Relaxed structures: amorphous SiO2/HfO2 with an oxide layer of 75% W and 25% La

Each slab has the added oxide between SiO2 below and HfO2 above. Learned potentials melted, quenched and relaxed it. DFT then relaxed only its middle, for up to 12 steps.

A slab (Hf24La2O117Si24W6), relaxed in r2SCAN:
173
Lattice="10.5 0 0 0 10.5 0 0 0 31" pbc="T T F"
O 3.506 0.895 5.377
O 6.03 0.002 5.505
O 0.724 1.404 5.528
O 8.492 1.073 5.605
O 3.828 8.836 5.816
Si 4.524 10.298 6.04
Si 2.151 1.126 6.26
Si 9.848 1.529 6.385
O 7.426 4.479 6.434
O 1.508 7.546 6.378
Si 7.138 0.727 6.45
O 4.62 3.964 6.49
O 1.972 4.996 6.587
O 9.909 5.659 6.668
O 9.697 3.078 6.791
Si 2.565 8.672 6.861
O 6.497 2.115 7.021
O 1.912 10.171 6.982
Si 6.124 3.7 7.093
Si 8.919 4.444 7.139
Si 0.924 6.165 7.052
O 2.488 2.455 7.156
Si 3.104 3.962 7.157
O 7.571 10.186 7.634
O 4.598 0.019 7.678
O 9.974 0.565 7.698
O 3.237 8.404 8.335
Si 8.942 10.105 8.516
O 6.092 4.233 8.636
O 3.309 4.565 8.622
O 0.801 6.593 8.621
O 8.658 4.427 8.758
O 9.435 8.549 8.751
Si 4.135 9.627 8.963
Si 7.351 3.927 9.618
Si 0.137 7.801 9.552
O 3.042 0.048 9.675
O 5.424 9.37 9.854
O 8.855 0.252 9.98
O 7.332 2.357 10.085
O 0.863 9.173 10.07
Si 3.084 4.599 10.309
O 1.518 4.853 10.734
Si 2.113 9.853 10.804
O 7.221 4.817 10.947
O 3.864 5.987 10.94
O 10.312 6.958 10.887
Si 7.944 1.12 10.956
O 3.424 3.06 10.957
O 2.877 8.526 11.379
Si 5.527 9.825 11.422
O 6.967 0.021 11.666
O 4.542 0.576 11.732
O 1.959 0.684 11.75
Si 0.455 5.675 11.658
Si 3.313 1.662 11.901
Si 3.92 7.384 11.895
O 9.648 4.77 12.022
O 5.292 8.334 12.095
O 8.788 1.787 12.172
Si 8.089 5.079 12.272
O 7.768 6.647 12.675
O 1.113 6.176 13.04
O 3.567 6.995 13.408
O 3.407 2.019 13.469
O 7.583 4.121 13.487
O 3.02 4.497 13.562
W 8.763 1.716 14.049
Si 2.436 5.959 13.98
W 7.251 7.082 14.417
O 9.059 0.097 14.454
Si 3.523 3.262 14.485
O 7.167 2.164 14.827
O 10.022 2.712 14.764
O 5.081 3.557 14.935
Si 6.683 3.84 14.878
O 6.251 5.682 14.876
O 6.308 8.531 14.924
O 8.694 6.961 15.294
O 2.258 6.059 15.549
O 2.72 3.223 15.867
O 7.456 4.144 16.321
O 4.335 10.117 16.261
O 0.706 0.691 16.681
W 5.551 9.04 16.732
O 7.313 10.026 16.667
O 4.784 7.449 16.95
La 0.611 3.113 16.969
La 3.698 5.273 17.151
O 7.467 6.615 17.661
O 8.971 1.519 17.89
W 7.476 4.946 18.004
O 6.26 1.653 18.077
W 7.524 0.519 18.196
W 0.469 0.173 18.339
O 2.095 4.286 18.396
O 9.149 4.293 18.462
O 5.784 4.414 18.453
O 5.867 9.421 18.543
O 1.866 9.574 18.566
O 9.461 9.577 18.563
O 0.813 1.852 19.082
O 7.561 0.089 20.128
O 4.004 2.644 20.236
O 7.48 5.275 20.152
O 3.922 7.859 20.239
O 3.954 5.178 20.252
O 0.453 7.769 20.301
O 7.39 2.755 20.361
Hf 2.346 3.912 20.352
O 7.44 8.025 20.395
O 3.912 10.349 20.42
O 0.438 4.788 20.505
O 0.426 10.289 20.489
Hf 5.631 3.798 20.581
Hf 9.086 3.942 20.565
Hf 2.233 9.017 20.599
Hf 5.591 9.038 20.569
Hf 9.246 8.957 20.633
O 2.041 2.333 21.731
O 9.385 2.312 21.743
Hf 3.907 1.254 21.786
Hf 7.433 1.262 21.82
Hf 0.489 6.389 21.814
Hf 3.924 6.467 21.822
Hf 7.416 6.542 21.834
Hf 0.483 1.13 21.927
O 5.665 2.326 22.086
O 9.23 7.512 22.108
O 2.194 7.569 22.088
O 5.645 7.586 22.082
O 2.276 5.042 22.237
O 5.725 5.045 22.221
O 5.819 10.315 22.202
O 9.048 5.028 22.266
O 2.202 10.3 22.313
O 9.102 10.283 22.279
O 0.447 0.941 23.942
O 3.942 0.939 23.946
O 7.446 0.94 23.948
O 0.449 6.189 23.938
O 3.934 6.19 23.938
O 7.438 6.189 23.934
O 0.448 3.663 24.141
O 3.945 3.663 24.139
O 7.45 3.664 24.136
O 0.442 8.915 24.134
O 3.941 8.914 24.14
O 7.443 8.914 24.131
Hf 2.196 4.781 24.427
Hf 5.695 4.779 24.42
Hf 9.199 4.778 24.423
Hf 2.192 10.031 24.427
Hf 5.693 10.031 24.43
Hf 9.194 10.031 24.426
Hf 0.448 2.192 25.53
Hf 3.947 2.194 25.53
Hf 7.448 2.196 25.53
Hf 0.442 7.445 25.523
Hf 3.939 7.441 25.524
Hf 7.441 7.444 25.519
O 2.194 0.9 25.902
O 5.696 0.901 25.903
O 9.201 0.901 25.9
O 5.699 3.343 25.949
O 2.192 6.151 25.9
O 5.689 6.15 25.889
O 9.192 6.153 25.89
O 2.198 3.343 25.957
O 9.197 3.344 25.956
O 2.188 8.594 25.953
O 5.693 8.591 25.952
O 9.189 8.593 25.95

A slab (Hf24La2O117Si24W6), relaxed in r2SCAN:
173
Lattice="10.5 0 0 0 10.5 0 0 0 30" pbc="T T F"
O 3.889 1.062 5.14
O 4.682 3.587 5.056
O 5.248 6.187 5.133
O 7.399 4.626 5.168
O 4.439 8.883 5.23
O 2.062 2.992 5.492
O 0.279 1.008 5.572
Si 5.783 4.693 5.551
O 9.86 3.636 5.744
Si 3.622 2.554 5.779
O 8.658 9.953 5.829
O 9.553 6.292 5.902
Si 5.192 7.603 5.928
Si 4.602 10.347 5.937
O 6.201 0.14 6.105
Si 0.587 2.57 6.064
Si 8.778 4.847 6.068
O 6.732 8.081 6.205
O 0.325 8.695 6.339
Si 10.162 10.208 6.37
Si 7.301 9.563 6.607
Si 10.303 7.266 6.993
O 5.727 4.439 7.143
O 4.367 7.405 7.298
O 3.867 2.398 7.398
O 4.069 10.345 7.482
O 8.222 4.952 7.615
O 1.017 6.368 7.609
O 0.714 2.523 7.68
O 10.142 0.188 7.924
O 9.318 7.638 8.237
O 7.586 9.566 8.21
Si 6.739 4.906 8.301
Si 4.22 1.172 8.424
Si 10.347 1.604 8.691
Si 4.479 6.776 8.771
O 8.84 2.135 9.042
O 5.943 6.137 8.979
O 5.682 1.077 9.148
O 3.141 5.891 9.129
Si 1.541 6.312 9.165
Si 8.617 8.7 9.187
O 6.87 3.859 9.498
O 1.467 7.872 9.54
O 3.153 1.391 9.583
O 4.486 8.065 9.803
O 0.598 1.655 10.095
O 9.823 9.368 10.091
Si 7.998 2.938 10.19
O 0.639 5.441 10.241
O 7.861 7.712 10.242
Si 6.21 0.645 10.642
Si 0.787 8.865 10.599
Si 2.012 1.13 10.667
O 1.849 10.05 10.797
O 9.026 3.902 10.983
O 7.351 10.02 10.969
O 7.062 1.961 11.121
Si 4.595 8.734 11.273
O 4.886 10.349 11.257
Si 10.261 4.813 11.516
Si 7.433 8.511 11.576
O 5.932 8.032 11.983
O 0.717 8.125 12.01
O 2.298 1.811 12.069
O 3.394 8.194 12.183
O 0.693 3.891 12.444
O 9.556 5.927 12.5
O 3.297 4.164 12.698
O 8.475 8.316 12.781
Si 2.084 3.183 12.904
La 4.744 5.805 13.171
Si 9.425 7.196 13.505
W 1.983 8.066 13.552
O 2.797 6.664 14.243
O 6.028 0.765 14.296
O 0.296 7.57 14.265
O 1.882 2.593 14.463
O 2.323 9.46 14.467
O 5.459 4.569 14.735
O 5.349 7.58 14.806
O 8.552 7.002 14.931
O 8.633 1.159 14.959
W 7.15 0.596 15.578
O 10.417 3.868 16.097
O 7.467 9.278 16.085
W 1.82 2.661 16.293
O 7.659 4.415 16.427
O 10.055 9.016 16.425
W 5.225 7.908 16.513
W 8.755 7.951 16.544
O 2.515 4.259 16.595
O 4.875 9.591 16.619
La 4.999 3.983 16.657
O 3.286 1.796 16.925
O 0.491 1.617 17.018
O 6.729 1.71 17.009
O 9.882 6.359 17.124
O 3.83 6.869 17.066
W 9.2 4.528 17.168
O 6.859 7.059 17.153
O 9.18 3.167 18.456
O 8.7 8.105 18.608
O 8.684 0.511 18.933
O 1.771 2.823 18.861
O 5.126 2.781 18.869
O 5.261 5.439 18.892
O 1.676 8.009 18.871
O 5.205 7.997 18.926
O 1.743 0.282 18.995
O 5.168 0.271 19.005
O 1.656 5.538 18.996
O 8.63 5.508 18.98
Hf 0.075 1.539 19.051
Hf 6.798 1.466 19.072
Hf 3.383 6.829 19.143
Hf 3.428 1.541 19.196
Hf 0.04 6.838 19.21
Hf 6.895 6.815 19.26
O 7.098 3.009 20.38
Hf 1.733 4.13 20.437
Hf 5.209 4.139 20.437
Hf 1.693 9.397 20.432
Hf 8.711 9.537 20.392
Hf 8.781 4.133 20.497
Hf 5.183 9.39 20.463
O 10.45 2.97 20.625
O 3.433 8.251 20.648
O 7.041 8.293 20.622
O 10.361 8.284 20.608
O 3.462 2.983 20.701
O 10.447 0.285 20.847
O 3.498 5.526 20.833
O 3.458 0.273 20.895
O 6.947 0.299 20.865
O 6.935 5.523 20.913
O 10.42 5.561 20.875
O 1.704 4.395 22.555
O 5.202 4.395 22.554
O 8.698 4.397 22.557
O 1.713 9.645 22.551
O 5.214 9.645 22.555
O 8.709 9.647 22.552
O 1.706 1.674 22.745
O 8.706 1.677 22.748
O 1.707 6.924 22.749
O 8.708 6.924 22.75
O 5.207 1.673 22.752
O 5.209 6.924 22.751
Hf 3.456 0.56 23.035
Hf 6.957 0.56 23.038
Hf 10.456 0.562 23.03
Hf 3.457 5.811 23.035
Hf 6.956 5.809 23.039
Hf 10.456 5.811 23.037
Hf 1.704 3.146 24.138
Hf 5.203 3.148 24.14
Hf 8.703 3.147 24.142
Hf 1.71 8.398 24.137
Hf 5.211 8.398 24.141
Hf 8.71 8.398 24.138
O 3.452 4.445 24.512
O 6.947 4.442 24.515
O 10.449 4.442 24.511
O 3.461 9.696 24.512
O 6.962 9.694 24.514
O 10.459 9.693 24.504
O 3.451 2.003 24.56
O 6.955 2 24.566
O 10.456 1.999 24.562
O 3.459 7.254 24.56
O 6.961 7.25 24.566
O 10.46 7.252 24.565

A slab (Hf24La2O117Si24W6), relaxed in r2SCAN:
173
Lattice="10.5 0 0 0 10.5 0 0 0 30" pbc="T T F"
O 6.951 3.549 5.009
O 6.337 0.711 5.079
O 8.089 6.135 5.335
O 4.456 2.57 5.38
O 9.718 8.455 5.392
Si 6.037 2.273 5.521
O 1.895 8.942 5.543
O 7.079 8.586 5.561
O 0.237 0.528 5.686
Si 8.378 7.651 5.927
O 2.039 2.406 6.016
Si 7.242 4.876 5.982
Si 0.393 9.435 5.985
Si 6.135 9.835 6.001
O 3.613 6.975 6.071
O 4.548 9.423 6.051
O 5.799 5.492 6.375
Si 3.227 8.515 6.398
O 9.952 2.892 6.507
Si 0.662 1.818 6.592
Si 3.451 2.865 6.636
O 3.433 4.455 6.918
Si 4.321 5.8 6.941
O 6.229 2.314 7.118
O 8.01 4.345 7.326
O 8.595 7.397 7.514
O 6.647 10.227 7.498
O 0.296 9.447 7.598
Si 8.977 3.139 7.79
O 2.76 8.645 7.972
Si 6.831 1.205 8.119
O 3.767 2.085 8.053
O 0.946 1.65 8.203
O 8.358 1.677 8.221
O 4.397 6.359 8.438
Si 1.286 8.733 8.66
O 0.512 7.299 8.836
Si 9.381 7.242 8.922
O 9.919 3.517 9.079
Si 0.571 2.457 9.529
O 6.233 1.098 9.618
Si 3.539 2.741 9.576
O 4.415 4.123 9.817
O 9.103 5.915 9.833
O 8.828 8.498 9.767
O 1.996 3.148 9.937
Si 4.147 5.748 9.884
O 1.217 9.552 10.073
O 2.616 6.02 10.32
O 0.026 1.428 10.615
O 3.92 1.531 10.583
O 4.905 9.465 10.705
Si 5.225 0.581 10.784
O 5.113 6.701 10.849
Si 0.508 10.491 11.257
Si 9.486 5.736 11.418
Si 8.717 8.555 11.383
Si 5.559 8.196 11.479
O 7.118 8.53 11.671
O 0.54 5.3 11.755
Si 2.091 5.753 11.841
O 9.612 9.812 11.819
O 8.432 4.68 12.059
O 9.322 7.21 12.057
O 5.816 0.82 12.258
O 1.473 0.377 12.453
O 3.26 4.732 12.477
O 2.633 6.977 12.781
O 5.992 5.247 12.988
O 5.034 7.875 13.006
Si 7.362 4.383 13.238
W 4.358 6.149 13.292
O 6.928 2.836 13.378
Si 5.679 1.796 13.559
O 4.251 2.441 13.742
La 2.019 1.99 13.873
O 10.246 3.139 14.181
O 3.383 10.16 14.473
O 8.066 4.73 14.68
O 5.932 0.844 14.912
O 9.097 7.921 14.911
O 1.871 5.094 14.995
O 4.417 6.009 14.994
W 9.193 3.492 15.592
W 4.676 10.147 15.611
O 8.979 1.552 15.685
O 5.412 8.553 15.761
O 1.098 1.355 16.05
O 0.413 9.387 16.445
O 10.458 4.171 16.632
W 9.488 7.984 16.56
W 10.157 0.544 16.696
W 1.722 5.256 16.7
O 0.286 6.71 16.806
O 8.575 9.796 17.04
O 8.005 3.422 17.074
O 2.641 3.765 17.202
O 2.949 6.541 17.163
La 5.554 6.653 17.193
O 3.888 10.479 17.171
O 8.052 7.032 17.264
O 9.958 1.074 18.42
O 4.543 8.139 18.748
O 9.645 8.453 18.925
O 1.903 1.568 19.046
O 4.396 1.754 18.971
O 4.241 5.148 18.965
O 1.607 5.209 18.998
O 6.84 5.253 18.967
O 7.298 1.542 19.097
Hf 8.116 3.537 19.089
O 9.377 5.157 19.059
O 7.065 8.574 19.105
O 1.969 8.676 19.094
Hf 8.284 10.217 19.231
Hf 3.13 10.441 19.151
Hf 3.098 3.334 19.264
Hf 3.002 6.854 19.354
Hf 8.339 6.859 19.428
O 9.741 3.112 20.333
Hf 0.489 1.525 20.507
Hf 5.742 1.613 20.484
Hf 0.312 5.045 20.515
Hf 5.638 8.533 20.536
Hf 0.475 8.593 20.517
O 4.533 10.276 20.542
Hf 5.549 5.106 20.589
O 9.749 10.356 20.653
O 4.485 3.372 20.816
O 1.75 3.364 20.927
O 7.004 3.417 20.889
O 4.428 6.844 20.892
O 9.777 6.859 20.869
O 1.748 6.844 20.984
O 7.005 6.827 21.011
O 7.015 10.315 20.97
O 1.809 10.362 20.974
O 0.624 1.596 22.64
O 5.873 1.596 22.646
O 0.624 5.097 22.641
O 5.873 5.096 22.647
O 0.625 8.595 22.642
O 5.874 8.595 22.646
O 3.151 1.591 22.842
O 8.399 1.591 22.842
O 3.151 5.091 22.84
O 8.4 5.092 22.841
O 3.153 8.591 22.838
O 8.402 8.59 22.842
Hf 2.039 3.341 23.125
Hf 7.288 3.341 23.13
Hf 2.039 6.841 23.124
Hf 7.288 6.841 23.13
Hf 2.039 10.341 23.125
Hf 7.289 10.34 23.131
Hf 4.624 1.59 24.231
Hf 9.877 1.591 24.226
Hf 4.623 5.09 24.23
Hf 9.876 5.091 24.227
Hf 4.624 8.59 24.229
Hf 9.877 8.589 24.228
O 0.671 3.342 24.597
O 5.92 3.343 24.604
O 0.672 6.844 24.599
O 5.92 6.844 24.604
O 0.671 10.345 24.598
O 5.92 10.343 24.603
O 3.479 3.342 24.652
O 8.731 3.341 24.652
O 3.478 6.841 24.652
O 8.731 6.84 24.655
O 3.479 10.341 24.653
O 8.731 10.341 24.654

A slab (Hf24La2O117Si24W6), relaxed in r2SCAN:
173
Lattice="10.5 0 0 0 10.5 0 0 0 31" pbc="T T F"
O 7.549 8.555 5.44
O 9.002 6.321 5.621
O 10.416 8.448 5.576
O 5.518 10.246 5.784
O 6.22 2.295 5.971
Si 8.935 7.883 5.981
O 3.552 1.296 6.081
O 8.865 1.651 6.164
O 2.024 6.709 6.233
O 2.268 9.375 6.193
O 0.997 1.225 6.309
O 8.237 4.099 6.431
O 0.493 4.634 6.379
Si 5.123 1.172 6.461
Si 1.264 8.144 6.48
Si 6.49 9.203 6.518
Si 9.44 5.14 6.649
Si 2.34 0.419 6.715
Si 7.66 2.62 6.683
Si 10.136 1.412 7.134
Si 1.809 5.321 7.1
O 3.163 4.462 7.402
O 5.609 8.139 7.374
O 8.773 8.165 7.589
O 7.305 10.165 7.567
O 9.89 0.076 8.013
O 0.75 8.021 8.029
O 5.156 1.197 8.099
O 9.471 5.821 8.127
O 10.246 2.674 8.163
O 2.434 0.303 8.325
O 7.465 2.416 8.287
Si 8.641 9.618 8.291
O 1.423 5.681 8.653
O 5.323 3.706 8.799
Si 4.047 4.688 8.794
O 4.529 6.225 8.805
Si 0.167 6.698 8.825
Si 5.025 7.752 8.85
Si 6.013 2.256 8.996
O 3.753 8.69 9.266
Si 3.003 10.153 9.692
O 8.456 9.307 9.841
Si 10.331 2.458 9.857
O 3.242 4.1 10.035
O 6.124 7.838 9.996
O 10.209 0.901 10.322
O 3.456 1.162 10.334
O 10.107 7.214 10.267
O 6.555 1.718 10.427
O 1.275 2.806 10.578
O 8.984 3.13 10.566
Si 2.929 2.682 10.771
Si 9.075 8.293 10.942
O 2.057 9.594 10.912
Si 7.751 2.365 11.385
Si 6.266 7.93 11.608
Si 9.942 0.426 11.847
O 7.87 7.644 11.795
O 9.808 9.315 11.958
O 5.794 9.458 11.982
O 3.86 2.902 12.108
O 8.58 1.236 12.274
O 6.763 3.305 12.281
O 5.426 6.881 12.467
Si 1.97 9.953 12.505
O 0.837 0.627 12.709
Si 5.292 2.839 12.944
O 3.443 10.347 13.001
Si 5.063 10.259 13.186
O 5.567 1.284 13.317
O 1.537 8.687 13.469
O 5.101 3.816 14.191
O 2.394 6.253 14.234
La 4.774 5.96 14.353
O 5.401 9.516 14.572
W 1.824 7.709 15.039
O 3.311 8.135 15.882
O 0.906 9.591 15.934
O 6.219 7.031 16.049
O 3.017 0.665 16.197
O 0.636 6.972 16.174
O 7.64 0.112 16.606
O 10.092 4.312 16.614
La 5.102 9.986 16.63
W 1.59 0.207 17.107
O 8.849 7.096 17.139
O 4 4.203 17.253
O 10.386 1.116 17.378
W 7.115 7.096 17.547
W 10.349 5.691 17.585
O 4.996 1.676 17.824
W 8.641 0.765 17.867
O 6.508 8.645 18.287
O 2.115 9.536 18.328
O 2.299 2.027 18.373
W 3.951 2.972 18.431
O 1.494 5.527 18.353
O 7.811 2.205 18.458
O 6.665 5.657 18.472
O 9.388 5.381 19.024
O 8.493 10.193 19.276
O 5.322 3.385 19.879
O 2.992 3.8 20.055
O 8.233 7.409 20.133
O 0.561 0.353 20.236
O 2.997 7.329 20.191
O 0.53 7.448 20.213
O 5.951 0.296 20.273
O 3.107 0.359 20.314
Hf 6.909 2.13 20.405
O 0.502 3.718 20.369
Hf 1.71 5.644 20.403
O 5.746 7.338 20.422
Hf 6.96 8.993 20.495
Hf 1.919 9.084 20.483
Hf 1.772 2.043 20.565
O 7.871 3.873 20.587
Hf 7.159 5.734 20.562
O 8.541 1.784 21.549
Hf 9.592 3.847 21.738
Hf 9.689 7.399 21.69
Hf 4.459 0.318 21.774
Hf 9.81 0.279 21.802
Hf 4.341 3.814 21.758
Hf 4.308 7.276 21.776
O 8.521 9.208 21.824
O 3.21 5.507 21.911
O 3.231 2.13 22.031
O 8.569 5.711 22.023
O 3.294 9.064 22.012
O 5.783 5.425 22.122
O 0.524 5.615 22.135
O 5.804 2.142 22.176
O 0.606 9.074 22.201
O 5.806 9.113 22.227
O 0.511 2.035 22.259
O 4.652 0.325 23.875
O 9.903 0.324 23.867
O 4.647 3.829 23.877
O 9.899 3.832 23.867
O 4.648 7.326 23.876
O 9.899 7.324 23.867
O 1.929 0.321 24.066
O 7.177 0.323 24.068
O 1.927 3.82 24.069
O 7.174 3.824 24.072
O 1.927 7.32 24.071
O 7.176 7.323 24.072
Hf 0.817 2.07 24.351
Hf 6.064 2.073 24.36
Hf 0.813 5.571 24.354
Hf 6.062 5.574 24.362
Hf 0.816 9.069 24.352
Hf 6.065 9.074 24.36
Hf 3.399 0.319 25.458
Hf 8.653 0.322 25.452
Hf 3.397 3.819 25.461
Hf 8.652 3.824 25.454
Hf 3.399 7.319 25.461
Hf 8.653 7.322 25.456
O 4.695 2.073 25.832
O 9.947 2.075 25.821
O 4.692 5.574 25.835
O 9.945 5.576 25.828
O 4.694 9.072 25.832
O 9.947 9.072 25.823
O 2.252 2.068 25.882
O 7.507 2.072 25.882
O 2.251 5.568 25.884
O 7.505 5.573 25.885
O 2.252 9.072 25.882
O 7.506 9.075 25.883

A slab (Hf24La2O117Si24W6), relaxed in r2SCAN:
173
Lattice="10.5 0 0 0 10.5 0 0 0 30" pbc="T T F"
O 5.884 4.93 5.078
O 6.747 2.186 5.164
O 7.482 9.965 5.23
O 4.007 6.961 5.362
O 6.456 7.503 5.376
O 4.28 2.982 5.527
O 2.395 1.121 5.646
O 2.08 8.963 5.57
Si 5.82 3.424 5.734
O 1.711 3.65 5.73
O 1.597 6.34 5.699
Si 5.43 6.338 5.805
Si 7.099 0.85 6.03
Si 7.484 8.54 6.042
O 9.919 5.189 6.149
Si 2.645 7.499 6.052
O 8.898 7.745 6.089
Si 2.865 2.581 6.167
Si 1.023 4.974 6.341
Si 1.762 10.338 6.401
O 0.201 0.15 6.73
O 5.765 0.5 6.93
Si 9.241 6.435 6.979
O 8.332 1.097 7.05
O 6.34 3.605 7.275
O 5.428 6.012 7.42
O 7.07 8.876 7.59
O 7.943 5.783 7.67
O 2.886 7.628 7.656
O 3.097 2.569 7.766
O 2.472 10.2 7.844
Si 9.657 0.679 7.861
O 1.308 4.886 7.943
Si 6.574 5.019 8.057
O 10.321 6.966 8.1
Si 6.027 9.979 8.181
Si 3.154 8.936 8.578
O 10.076 2.051 8.655
O 4.735 9.194 8.708
Si 0.411 5.734 9.032
O 9.457 10.096 9.055
O 6.652 0.38 9.33
Si 3.041 2.594 9.376
O 9.934 4.522 9.494
O 6.522 4.792 9.628
Si 10.471 3.022 9.866
O 3.709 1.217 10.001
O 1.585 2.862 9.973
O 2.574 8.71 10.046
O 3.892 3.78 10.158
O 0.933 6.396 10.405
Si 9.568 9.945 10.673
Si 6.939 0.897 10.793
O 7.135 2.491 10.785
Si 6.917 4.078 11.009
O 9.709 8.368 10.985
O 9.895 2.661 11.292
O 8.153 -0.001 11.384
O 0.231 0.28 11.381
Si 4.064 0.857 11.556
Si 0.278 7.308 11.605
Si 2.908 8.572 11.641
O 8.151 4.803 11.683
O 5.681 0.562 11.785
Si 4.092 3.772 11.767
O 5.629 4.277 12.028
O 4.101 7.582 11.991
O 3.278 10.104 12.126
O 1.51 8.064 12.317
O 3.832 2.264 12.362
O 9.954 6.407 12.674
W 0.133 1.625 12.84
O 3.233 4.704 12.783
Si 8.492 5.763 12.948
O 1.111 3.188 13.313
O 7.289 6.737 13.266
O 1.128 0.561 13.747
O 9.093 1.606 13.697
La 5.054 6.512 13.689
La 7.194 0.131 14.216
O 8.625 4.683 14.222
O 5.559 8.786 14.415
W 2.528 3.863 14.459
O 9.039 9.645 14.974
O 6.882 2.446 15.067
O 2.52 2.235 15.241
O 4.17 4.286 15.249
O 1.652 5.061 15.364
W 7.794 3.85 15.611
O 3.684 7.4 15.65
O 1.074 7.939 15.819
W 4.517 9.05 15.914
O 3.22 10.265 15.914
O 5.919 0.02 16.198
O 8.965 7.161 16.171
W 9.958 8.643 16.17
O 6.579 4.969 16.305
O 0.702 0.205 16.469
O 9.119 3.341 16.656
W 2.07 1.201 16.877
Hf 1.971 6.531 17.116
O 4.143 2.192 17.322
O 1.238 2.68 17.402
Hf 4.822 4.027 17.407
O 0.256 5.693 17.574
O 4.853 8.596 17.595
Hf 6.035 1.114 17.928
O 9.8 8.818 17.923
O 3.208 5.156 17.969
O 6.493 3.096 18.168
Hf 9.013 6.714 18.34
O 7.887 0.688 18.491
Hf 10.282 3.702 18.504
O 2.391 0.476 18.572
O 7.253 7.464 18.581
O 2.135 7.905 18.645
O 8.561 4.751 18.939
O 5.092 0.211 19.33
Hf 3.819 9.209 19.298
O 1.134 4.4 19.596
O 4.967 4.409 19.612
O 10.347 1.972 19.68
O 9.901 7.115 20.035
Hf 8.733 0.701 20.212
Hf 6.941 4.199 20.157
Hf 2.938 4.558 20.217
O 4.828 7.912 20.231
Hf 1.461 0.954 20.423
Hf 6.743 7.89 20.435
O 0.005 9.968 20.436
Hf 1.027 8.003 20.475
O 7.822 2.536 20.832
O 2.615 2.595 20.88
O 7.375 6.035 20.923
O 2.438 6.328 20.931
O 2.526 9.634 20.855
O 7.753 9.579 20.906
O 1.208 0.893 22.561
O 6.46 0.89 22.564
O 1.204 4.38 22.572
O 6.455 4.38 22.566
O 1.207 7.879 22.561
O 6.458 7.881 22.559
O 3.729 7.877 22.75
O 3.733 0.883 22.752
O 8.983 0.887 22.76
O 3.729 4.379 22.766
O 8.98 4.384 22.769
O 8.98 7.885 22.757
Hf 7.865 6.133 23.048
Hf 2.617 9.631 23.038
Hf 7.867 9.635 23.047
Hf 2.613 2.631 23.051
Hf 7.865 2.634 23.053
Hf 2.612 6.128 23.051
Hf 5.199 0.88 24.143
Hf 10.452 0.884 24.146
Hf 5.2 4.378 24.148
Hf 5.197 7.878 24.138
Hf 10.449 7.883 24.144
Hf 10.448 4.383 24.155
O 1.241 2.63 24.525
O 6.489 2.632 24.523
O 1.239 6.135 24.522
O 6.488 6.132 24.515
O 1.24 9.635 24.506
O 6.488 9.631 24.51
O 4.049 2.626 24.577
O 9.301 2.633 24.582
O 4.05 6.133 24.574
O 9.299 6.138 24.576
O 4.05 9.628 24.564
O 9.302 9.634 24.575
